Relaxed structures from a DFT study of SiClOCH(CH2N(CH3)2)(CH3) adsorbed on Ni/Si-terminated NiSi(111)

They can include metastable forms and reference structures, such as a clean host or a free molecule. Learned potentials proposed many of the starting structures, and made any amorphous part.

A slab (C5ClH12NNi42OSi49), relaxed in rev-vdW-DF2 with the first 51 atoms held:
111
Lattice="12.2077 0 0 -3.6401 9.4845 0 0 0 25" pbc="T T F"
Si 10.925 0.632 6
Si 5.643 3.794 6
Si 0.36 6.955 6
Ni 10.224 2.833 6.214
Ni 4.942 5.995 6.214
Ni -0.341 9.156 6.214
Si 5.426 0.475 6.349
Si 0.144 3.637 6.349
Si 7.069 6.798 6.349
Si 1.746 1.488 6.425
Si 8.671 4.65 6.425
Si 3.389 7.811 6.425
Ni 3.874 2.291 6.56
Ni -1.409 5.453 6.56
Ni 5.516 8.614 6.56
Si 8.455 1.331 6.774
Si 3.172 4.492 6.774
Si -2.11 7.654 6.774
Ni 6.365 2.25 7.511
Ni 1.083 5.412 7.511
Ni 8.008 8.573 7.511
Ni -0.119 1.743 7.78
Ni 6.806 4.905 7.78
Ni 1.523 8.066 7.78
Si 9.998 2.662 8.517
Si 4.716 5.824 8.517
Si -0.567 8.985 8.517
Ni 2.372 1.702 8.731
Ni 9.297 4.863 8.731
Ni 4.015 8.025 8.731
Si 6.102 0.357 8.942
Si 4.499 2.505 8.866
Si 0.82 3.518 8.942
Si -0.783 5.667 8.866
Si 7.745 6.68 8.942
Si 6.142 8.828 8.866
Ni 8.229 1.16 9.077
Ni 2.947 4.321 9.077
Ni -2.336 7.483 9.077
Si 0.603 0.2 9.291
Si 7.528 3.361 9.291
Si 2.246 6.522 9.291
Ni 10.721 1.119 10.028
Ni 5.438 4.28 10.028
Ni 0.156 7.441 10.028
Ni 4.236 0.612 10.296
Ni -1.046 3.773 10.296
Ni 5.879 6.934 10.296
Si 2.147 1.531 11.033
Si 9.072 4.692 11.033
Si 3.789 7.854 11.033
Ni 1.433 3.739 11.246
Ni 8.373 6.867 11.211
Ni 6.736 0.576 11.259
Si 8.868 1.371 11.437
Si 3.581 4.474 11.418
Si -1.713 7.645 11.432
Si 5.224 2.368 11.524
Si -0.145 5.541 11.474
Si 6.829 8.694 11.457
Ni 0.387 0 11.587
Ni 2.018 6.327 11.578
Si -0.271 2.22 11.746
Ni 7.353 3.204 11.651
Si 6.578 5.399 11.746
Si 1.313 8.543 11.769
Ni 4.458 6.283 12.521
Ni -0.793 9.438 12.536
Ni 9.823 3.131 12.61
Ni 4.954 8.897 12.789
Ni 3.356 2.558 12.872
Ni -2.048 5.693 13.009
Si 6.531 0.111 13.587
Si 1.326 3.357 13.619
Si 8.14 6.726 13.563
Ni 0.474 5.636 13.654
Ni 7.358 8.852 13.733
Ni -0.456 1.817 13.932
Ni 5.842 2.468 13.851
Si 8.314 4.246 13.865
Ni 6.301 5.125 13.905
Si 2.598 6.349 13.943
Si 0.956 0.01 13.963
Si 9.57 1.17 13.979
Si -1.054 7.55 14.033
Ni 1.134 8.135 13.961
Si 4.193 4.363 14.054
Si 4.191 0.868 14.269
Si -0.929 4.017 14.308
Si 5.724 7.298 14.274
Si 7.655 1.926 15.105
O 8.487 3.577 15.587
H 9.879 5.89 16.19
N -1.064 4.22 16.424
H 0.134 5.982 16.421
H 1.049 4.453 16.495
H 7.369 5.984 16.59
H 10.371 2.247 16.715
H -0.072 2.398 16.802
C 8.647 4.235 16.877
C 0.151 4.973 16.852
C 9.95 5.014 16.858
Cl 7.456 1.13 17.061
C -1.019 2.881 17.073
H 6.533 4.534 17.194
C 7.465 5.112 17.253
H 8.711 3.403 17.594
H 10.134 5.385 17.883
H 0.164 5.029 17.954
H -1.079 3.003 18.168
H 7.59 5.467 18.288

A slab (C5ClH12NNi42OSi49), relaxed in rev-vdW-DF2 with the first 51 atoms held:
111
Lattice="12.2077 0 0 -3.6401 9.4845 0 0 0 25" pbc="T T F"
Si 10.925 0.632 6
Si 5.643 3.794 6
Si 0.36 6.955 6
Ni 10.224 2.833 6.214
Ni 4.942 5.995 6.214
Ni -0.341 9.156 6.214
Si 5.426 0.475 6.349
Si 0.144 3.637 6.349
Si 7.069 6.798 6.349
Si 1.746 1.488 6.425
Si 8.671 4.65 6.425
Si 3.389 7.811 6.425
Ni 3.874 2.291 6.56
Ni -1.409 5.453 6.56
Ni 5.516 8.614 6.56
Si 8.455 1.331 6.774
Si 3.172 4.492 6.774
Si -2.11 7.654 6.774
Ni 6.365 2.25 7.511
Ni 1.083 5.412 7.511
Ni 8.008 8.573 7.511
Ni -0.119 1.743 7.78
Ni 6.806 4.905 7.78
Ni 1.523 8.066 7.78
Si 9.998 2.662 8.517
Si 4.716 5.824 8.517
Si -0.567 8.985 8.517
Ni 2.372 1.702 8.731
Ni 9.297 4.863 8.731
Ni 4.015 8.025 8.731
Si 6.102 0.357 8.942
Si 4.499 2.505 8.866
Si 0.82 3.518 8.942
Si -0.783 5.667 8.866
Si 7.745 6.68 8.942
Si 6.142 8.828 8.866
Ni 8.229 1.16 9.077
Ni 2.947 4.321 9.077
Ni -2.336 7.483 9.077
Si 0.603 0.2 9.291
Si 7.528 3.361 9.291
Si 2.246 6.522 9.291
Ni 10.721 1.119 10.028
Ni 5.438 4.28 10.028
Ni 0.156 7.441 10.028
Ni 4.236 0.612 10.296
Ni -1.046 3.773 10.296
Ni 5.879 6.934 10.296
Si 2.147 1.531 11.033
Si 9.072 4.692 11.033
Si 3.789 7.854 11.033
Ni 6.715 0.574 11.239
Ni 1.44 3.72 11.241
Ni 8.362 6.89 11.266
Si 8.864 1.354 11.408
Si 3.565 4.494 11.408
Si -1.694 7.676 11.437
Si 5.165 2.381 11.453
Si -0.104 5.527 11.493
Si 6.808 8.701 11.467
Ni 0.377 0.005 11.579
Ni 7.309 3.168 11.571
Ni 2.031 6.356 11.617
Si -0.316 2.227 11.796
Si 6.62 5.385 11.781
Si 1.322 8.553 11.754
Ni 9.782 3.142 12.539
Ni 4.498 6.277 12.518
Ni -0.811 9.467 12.619
Ni 4.915 8.935 12.813
Ni 3.308 2.579 12.883
Ni -1.988 5.763 12.865
Si 6.569 0.275 13.619
Si 1.282 3.429 13.633
Ni 5.776 2.503 13.661
Ni 0.464 5.666 13.732
Si 8.17 6.604 13.664
Ni 7.326 8.822 13.709
Si 0.882 0.006 13.905
Si 7.889 3.225 13.921
Si 4.244 4.381 13.936
Ni 1.11 8.151 13.91
Si 9.497 1.23 14.009
Ni -0.506 1.853 13.99
Ni 6.426 5.032 13.974
Si 2.604 6.332 14.046
Si -1.075 7.526 14.048
Si 4.282 0.901 14.274
Si -1.075 4.062 14.259
Si 5.742 7.262 14.272
Si 3.885 7.426 15.743
H 2.021 1.432 16.105
O 3.498 8.998 16.181
N 4.096 1.045 16.352
H 3.581 3.096 16.396
H -1.204 9.195 16.404
H 5.33 2.786 16.453
C 2.667 0.749 16.675
H 0.977 8.529 16.735
C 4.357 2.439 16.81
H 7.206 2.024 16.861
C 4.901 0.029 17.144
C 6.437 0.037 17.311
Cl 3.845 6.358 17.582
C 7.134 1.331 17.711
H 2.496 0.897 17.754
H 4.31 2.475 17.911
H 8.158 1.09 18.026
H 2.921 8.8 18.141
H 4.496 0.096 18.171
H 6.621 1.829 18.546

A slab (C5ClH12NNi42OSi49), relaxed in rev-vdW-DF2 with the first 51 atoms held:
111
Lattice="12.2077 0 0 -3.6401 9.4845 0 0 0 25" pbc="T T F"
Si 10.925 0.632 6
Si 5.643 3.794 6
Si 0.36 6.955 6
Ni 10.224 2.833 6.214
Ni 4.942 5.995 6.214
Ni -0.341 9.156 6.214
Si 5.426 0.475 6.349
Si 0.144 3.637 6.349
Si 7.069 6.798 6.349
Si 1.746 1.488 6.425
Si 8.671 4.65 6.425
Si 3.389 7.811 6.425
Ni 3.874 2.291 6.56
Ni -1.409 5.453 6.56
Ni 5.516 8.614 6.56
Si 8.455 1.331 6.774
Si 3.172 4.492 6.774
Si -2.11 7.654 6.774
Ni 6.365 2.25 7.511
Ni 1.083 5.412 7.511
Ni 8.008 8.573 7.511
Ni -0.119 1.743 7.78
Ni 6.806 4.905 7.78
Ni 1.523 8.066 7.78
Si 9.998 2.662 8.517
Si 4.716 5.824 8.517
Si -0.567 8.985 8.517
Ni 2.372 1.702 8.731
Ni 9.297 4.863 8.731
Ni 4.015 8.025 8.731
Si 6.102 0.357 8.942
Si 4.499 2.505 8.866
Si 0.82 3.518 8.942
Si -0.783 5.667 8.866
Si 7.745 6.68 8.942
Si 6.142 8.828 8.866
Ni 8.229 1.16 9.077
Ni 2.947 4.321 9.077
Ni -2.336 7.483 9.077
Si 0.603 0.2 9.291
Si 7.528 3.361 9.291
Si 2.246 6.522 9.291
Ni 10.721 1.119 10.028
Ni 5.438 4.28 10.028
Ni 0.156 7.441 10.028
Ni 4.236 0.612 10.296
Ni -1.046 3.773 10.296
Ni 5.879 6.934 10.296
Si 2.147 1.531 11.033
Si 9.072 4.692 11.033
Si 3.789 7.854 11.033
Ni 6.72 0.572 11.233
Ni 1.442 3.722 11.241
Ni 8.36 6.89 11.266
Si 8.867 1.357 11.414
Si 5.166 2.386 11.439
Si 3.565 4.51 11.403
Si -1.696 7.671 11.434
Si -0.101 5.527 11.501
Si 6.81 8.701 11.471
Ni 0.38 0.006 11.584
Ni 7.313 3.171 11.569
Ni 2.033 6.356 11.615
Si 1.316 8.55 11.746
Si -0.313 2.229 11.798
Si 6.615 5.388 11.78
Ni 9.785 3.147 12.544
Ni 4.483 6.29 12.552
Ni -0.816 9.462 12.618
Ni 4.922 8.937 12.828
Ni 3.301 2.578 12.867
Ni -1.988 5.762 12.869
Si 6.534 0.234 13.564
Ni 5.774 2.499 13.636
Si 1.294 3.447 13.64
Ni 0.484 5.676 13.742
Si 8.166 6.605 13.666
Ni 7.332 8.827 13.712
Si 0.886 0.014 13.92
Si 7.886 3.219 13.923
Si 4.25 4.359 13.911
Ni 1.108 8.156 13.905
Si 9.509 1.238 14.015
Ni -0.496 1.863 13.994
Ni 6.427 5.027 13.967
Si -1.078 7.524 14.04
Si 2.623 6.393 14.093
Si 4.263 0.913 14.247
Si -1.063 4.071 14.258
Si 5.746 7.273 14.288
H 6.844 0.678 15.863
Si 3.999 7.179 15.925
N 4.146 0.992 16.314
H 2.045 1.298 16.258
H 5.364 2.739 16.412
H 3.611 3.033 16.415
H -1.085 9.07 16.435
H 1.2 8.506 16.48
C 2.765 0.62 16.737
C 6.602 0.218 16.84
C 4.403 2.375 16.794
O 3.572 8.413 16.945
C 1.439 9.473 16.953
Cl 4.31 5.698 17.404
H 2.684 0.709 17.832
H 8.3 1.11 17.807
C 7.21 1.073 17.942
H 6.831 2.102 17.922
H 4.39 2.391 17.896
H 1.162 9.41 18.022
H 6.995 0.631 18.927

A slab (C5ClH12NNi42OSi49), relaxed in rev-vdW-DF2 with the first 51 atoms held:
111
Lattice="12.2077 0 0 -3.6401 9.4845 0 0 0 25" pbc="T T F"
Si 10.925 0.632 6
Si 5.643 3.794 6
Si 0.36 6.955 6
Ni 10.224 2.833 6.214
Ni 4.942 5.995 6.214
Ni -0.341 9.156 6.214
Si 5.426 0.475 6.349
Si 0.144 3.637 6.349
Si 7.069 6.798 6.349
Si 1.746 1.488 6.425
Si 8.671 4.65 6.425
Si 3.389 7.811 6.425
Ni 3.874 2.291 6.56
Ni -1.409 5.453 6.56
Ni 5.516 8.614 6.56
Si 8.455 1.331 6.774
Si 3.172 4.492 6.774
Si -2.11 7.654 6.774
Ni 6.365 2.25 7.511
Ni 1.083 5.412 7.511
Ni 8.008 8.573 7.511
Ni -0.119 1.743 7.78
Ni 6.806 4.905 7.78
Ni 1.523 8.066 7.78
Si 9.998 2.662 8.517
Si 4.716 5.824 8.517
Si -0.567 8.985 8.517
Ni 2.372 1.702 8.731
Ni 9.297 4.863 8.731
Ni 4.015 8.025 8.731
Si 6.102 0.357 8.942
Si 4.499 2.505 8.866
Si 0.82 3.518 8.942
Si -0.783 5.667 8.866
Si 7.745 6.68 8.942
Si 6.142 8.828 8.866
Ni 8.229 1.16 9.077
Ni 2.947 4.321 9.077
Ni -2.336 7.483 9.077
Si 0.603 0.2 9.291
Si 7.528 3.361 9.291
Si 2.246 6.522 9.291
Ni 10.721 1.119 10.028
Ni 5.438 4.28 10.028
Ni 0.156 7.441 10.028
Ni 4.236 0.612 10.296
Ni -1.046 3.773 10.296
Ni 5.879 6.934 10.296
Si 2.147 1.531 11.033
Si 9.072 4.692 11.033
Si 3.789 7.854 11.033
Ni 6.731 0.56 11.223
Ni 8.378 6.87 11.195
Ni 1.427 3.738 11.274
Si 8.854 1.353 11.4
Si 3.573 4.496 11.417
Si -1.711 7.661 11.433
Si 5.184 2.366 11.484
Si -0.14 5.549 11.481
Si 6.792 8.703 11.48
Ni 0.369 0.007 11.586
Ni 7.32 3.192 11.629
Ni 2.017 6.333 11.577
Si -0.292 2.224 11.742
Si 6.599 5.394 11.786
Si 1.321 8.546 11.783
Ni 4.486 6.299 12.505
Ni -0.784 9.451 12.533
Ni 9.769 3.119 12.556
Ni 3.308 2.588 12.847
Ni 4.924 8.971 12.876
Ni -2.03 5.748 12.993
Si 8.107 6.787 13.482
Si 6.516 0.268 13.582
Ni 5.674 2.503 13.743
Si 1.306 3.34 13.682
Ni 0.489 5.634 13.67
Ni 7.32 8.869 13.731
Ni -0.491 1.78 13.894
Si 2.622 6.349 13.931
Si 7.824 2.984 13.989
Si 4.21 4.399 14.044
Ni 6.404 5.03 13.965
Ni 1.18 8.152 13.978
Si -2.701 9.447 13.956
Si -0.984 4 14.137
Si -1.007 7.573 14.051
Si 9.493 1.183 14.229
Si 4.166 0.867 14.281
Si 5.732 7.231 14.267
Si 8.767 4.951 14.867
O 10.416 4.172 15.696
H 4.275 8.966 16.326
H 7.189 1.121 16.372
N 9.307 1.071 16.464
H -0.77 2.578 16.46
H 6.612 8.667 16.584
H 11.358 0.558 16.733
C 7.984 0.481 16.779
H 8.477 2.98 16.82
C 10.63 3.243 16.816
Cl 8.329 5.848 16.773
C 10.363 0.188 17.011
C 9.376 2.416 17.112
H -0.245 4.673 17.72
H 7.86 0.395 17.874
C -1.094 4.041 18.014
H 10.27 0.136 18.111
H 9.311 2.252 18.204
H 10.317 4.684 18.41
H -0.761 3.353 18.806
